Relaxed structures from a DFT study of these cases:
- the reaction Hf(NMe2)4 → Hf(NMe2)3* + NMe2* (Hf(NMe2)4 = tetrakis(dimethylamido)hafnium) on amorphous MoO3 with 4.1 OH per nm² (a model of molybdenum's native oxide)
- the reaction O-H* + Hf(NMe2)4 → O-Hf(NMe2)3* + HNMe2 (Hf(NMe2)4 = tetrakis(dimethylamido)hafnium) on amorphous MoO3 with 4.1 OH per nm² (a model of molybdenum's native oxide)
- tetrakis(dimethylamido)hafnium adsorbed on amorphous MoO3 with 4.1 OH per nm² (a model of molybdenum's native oxide)

They can include metastable forms and reference structures, such as a clean host or a free molecule. Learned potentials proposed many of the starting structures, and made any amorphous part.

A slab (C8H30HfMo24N4O75), relaxed in r2SCAN+rVV10 with the first 43 atoms held:
142
Lattice="13 0 0 -6.5 11.2583 0 0 0 35" pbc="T T F"
O -2.151 4.494 6
O -0.95 9.185 7.228
O 8.567 1.091 7.396
Mo -2.117 4.834 7.626
O -1.539 6.527 7.747
O 6.435 5.624 7.984
O 9.152 5.327 8.115
O -0.499 4.087 8.322
O 10.257 3.019 8.429
O 5.813 8.746 8.506
O 2.169 2.164 8.592
O 3.189 4.625 8.637
Mo -1.074 8.255 8.609
O 0.763 7.199 8.722
Mo 8.963 1.84 8.828
O 2.924 8.847 8.979
O 7.749 3.328 9.081
Mo 7.602 5.463 9.164
O -2.623 8.65 9.317
O 4.824 2.537 9.488
Mo 2.947 3.269 9.6
O 0.022 9.267 9.84
O 9.829 0.616 9.915
O -0.38 1.605 9.936
O 7.693 7.056 9.885
Mo 1.635 8.255 9.87
Mo -0.291 3.282 9.985
O -5.095 9.765 10.029
O 7.378 1.193 10.089
Mo 6.277 8.704 10.109
O -2.503 11.09 10.23
Mo 6.331 2.698 10.397
O 1.331 3.843 10.587
O 6.424 4.612 10.554
O -1.199 6.78 10.633
O 5.244 7.024 10.683
O 5.21 9.742 10.908
Mo -3.538 9.984 10.949
O 9.081 5.018 10.977
O -1.529 3.874 11.064
O 2.178 7.141 11.236
O 3.85 4.557 11.278
O 2.118 9.838 11.312
O 2.996 2.063 11.448
Mo 9.037 0.25 11.632
O 9.097 2.442 11.71
Mo 4.912 5.756 11.887
O -2.662 8.631 12.048
O 6.005 2.434 12.055
Mo -1.49 7.245 12.249
Mo 9.666 4.04 12.287
O -4.128 10.891 12.331
O 7.208 8.244 12.423
O 10.343 0.18 12.667
O 0.16 7.767 12.773
O 7.59 0.506 12.908
O -2.169 5.8 12.974
Mo 2.786 1.704 13.137
O 6.105 5.122 13.084
O 3.905 6.672 13.087
O 0.875 2.042 13.179
Mo 1.98 7.089 13.193
O 4.554 0.752 13.409
O 11.139 3.163 13.494
O 8.587 4.371 13.611
O 1.464 5.623 13.843
O 3.348 3.099 13.884
Mo 6.231 1.11 13.951
Mo 7.249 8.31 14.156
Mo -0.524 2.361 14.34
O 2.24 8.26 14.429
O 6.48 2.742 14.632
O -1.65 7.897 14.768
O -4.179 8.835 14.794
O 5.984 9.364 14.789
Mo 6.652 4.688 14.908
O 7.134 6.668 14.909
O 2.391 0.675 14.951
O 11.988 0.799 14.965
H 3.023 9.412 15.026
O 6.302 0.067 15.318
O 3.52 10.183 15.452
O 0.05 3.335 15.621
O 5.255 4.875 15.785
H -1.49 10.663 15.841
H 8.548 6.586 15.938
H 2.472 6.231 16.01
O 7.966 4.438 16.25
Mo -2.536 8.248 16.173
O -2.318 10.219 16.212
O 10.278 2.916 16.298
Mo 5.056 10.486 16.35
O -3.59 6.567 16.413
H 1.306 8.574 16.499
Mo -4.201 11.115 16.522
H -0.813 4.544 16.588
O -5.965 10.919 16.719
H 10.725 1.457 17.044
Mo 9.688 4.397 16.971
H 1.811 4.903 16.982
C 2.215 5.916 17.024
O -1.434 5.118 17.093
O -4.062 9.221 17.396
O 5.162 9.193 17.422
O 10.988 0.586 17.451
O -1.521 7.776 17.504
C 1.652 8.208 17.475
H 2.74 8.354 17.505
H 3.166 5.877 17.582
H -4.924 8.82 17.562
O 2.732 0.992 17.677
N 1.293 6.824 17.659
H 1.176 8.831 18.236
H 0.19 2.587 18.422
O 9.344 4.083 18.584
Hf -0.452 6.307 18.761
H -1.346 3.285 18.986
H -3.433 7.713 19.114
C -0.287 3.184 19.213
H 2.291 3.665 19.192
N 0.352 4.477 19.357
H 8.66 6.286 19.673
C 1.701 4.315 19.854
H 2.211 5.273 19.935
N -2.258 6.192 19.947
C -3.483 6.946 19.883
H 2.298 7.393 19.883
H -0.197 2.606 20.144
N 0.248 7.64 20.264
C 1.634 7.792 20.649
H 1.695 3.838 20.845
H -3.701 7.432 20.846
H -1.611 8.461 20.787
H 1.887 8.847 20.82
H 9.964 4.543 21
C -2.271 5.326 21.104
H -1.304 4.841 21.239
C -0.595 8.39 21.168
H -0.201 9.405 21.313
H 1.848 7.26 21.59
H -2.518 5.898 22.012
H -0.645 7.923 22.166
